Relaxed surfaces of Rb3CsMg2V2F12 (P63/mmc)

Miller indices refer to the conventional cell with roughly a = 6.0 Å, c = 20.3 Å. A slab's termination, or an adsorbate's site, needn't be the most stable one. Unless it was free, the lattice is the bulk crystal's, which may come from another functional.

A (10-11) slab with F21Mg2Rb11V4 beyond the crystal's formula (Cs4F69Mg10Rb23V12), relaxed in r2SCAN:
118
Lattice="5.9875 0 0 2.9938 20.8249 0 0 0 33.4759" pbc="T T F"
Rb 5.988 1.729 8.467
Rb 2.994 12.128 9.125
F 2.994 19.267 9.438
Rb 5.988 19.577 9.468
Rb 5.988 6.674 9.808
F 4.607 14.005 10.337
F 7.368 14.005 10.337
Rb 2.994 16.609 10.366
F 5.988 16.949 10.446
F 5.988 3.615 10.456
F 1.302 0.684 10.652
F 4.686 0.684 10.652
V 5.988 12.447 10.806
F 4.52 11.197 11.169
F 7.455 11.197 11.169
Mg 2.994 20.026 11.207
V 5.988 15.119 11.421
V 5.988 1.929 11.716
F 5.988 8.493 11.913
Rb 2.994 8.858 11.852
F 4.512 18.921 11.865
F 7.463 18.921 11.865
F 1.313 6.033 12.056
F 4.675 6.033 12.056
V 5.988 4.474 12.367
Mg 5.988 17.72 12.384
F 5.988 13.424 12.596
F 4.682 16.192 12.604
F 7.293 16.192 12.604
F 1.362 2.992 12.83
F 4.625 2.992 12.83
F 5.988 0.255 12.91
Cs 2.994 13.402 12.925
Rb 2.994 0.604 13.183
Mg 5.988 7.11 13.222
Rb 5.988 10.577 13.891
Rb 2.994 5.032 14.243
F 5.988 5.363 14.228
F 2.994 10.266 14.179
F 1.511 7.815 14.296
F 4.477 7.815 14.296
F 5.988 18.13 14.293
Rb 2.994 18.34 14.31
Rb 5.988 15.222 15.213
Mg 2.994 8.557 15.358
Cs 5.988 2.428 15.481
F 4.378 12.717 15.515
F 7.597 12.717 15.515
F 2.994 15.51 15.504
F 2.994 2.246 15.608
F 4.678 20.245 15.755
F 7.297 20.245 15.755
V 2.994 11.229 15.988
Mg 5.988 18.747 16.163
F 1.681 9.712 16.391
F 4.307 9.712 16.391
V 2.994 13.794 16.638
F 2.994 7.182 16.738
Rb 5.988 7.183 16.738
F 4.491 17.595 16.739
F 7.485 17.595 16.739
V 2.994 0.571 16.839
F 1.681 4.652 17.085
F 4.307 4.652 17.085
Mg 2.994 16.443 17.314
V 2.994 3.136 17.488
F 4.303 14.945 17.722
F 7.672 14.945 17.722
F 2.994 12.119 17.868
F 1.61 1.649 17.962
F 4.378 1.649 17.962
Cs 5.988 11.936 17.995
F 5.988 19.68 17.973
Mg 2.994 5.808 18.118
Rb 2.994 19.968 18.264
F 1.51 6.55 19.18
F 4.477 6.55 19.18
F 5.988 9.001 19.248
Rb 2.994 9.333 19.234
Rb 5.988 16.849 19.166
F 2.994 17.061 19.183
F 2.994 4.099 19.297
Rb 5.988 3.789 19.58
Mg 5.988 7.255 20.254
Rb 2.994 13.761 20.294
Cs 2.994 0.963 20.553
F 4.625 11.374 20.647
F 7.35 11.374 20.647
F 5.988 14.11 20.567
F 5.988 0.943 20.881
F 4.299 18.999 20.873
F 7.676 18.999 20.873
V 5.988 9.891 21.109
Mg 2.994 17.471 21.093
F 1.313 8.332 21.42
F 4.675 8.332 21.42
Rb 2.994 5.506 21.625
F 5.988 5.872 21.562
F 4.469 16.269 21.612
F 7.506 16.269 21.612
V 5.988 12.436 21.761
V 2.994 20.072 22.055
F 1.468 3.171 22.315
F 4.52 3.171 22.315
Mg 5.988 15.164 22.27
V 5.988 1.92 22.671
F 4.686 13.681 22.825
F 7.289 13.681 22.825
F 5.988 10.749 23.02
F 2.994 18.242 23.03
F 1.381 0.362 23.139
F 4.607 0.362 23.139
Rb 5.988 18.581 23.111
Rb 5.988 7.688 23.668
Rb 2.994 15.613 24.009
F 5.988 15.923 24.039
Rb 2.994 2.236 24.355
Rb 5.988 12.634 25.011
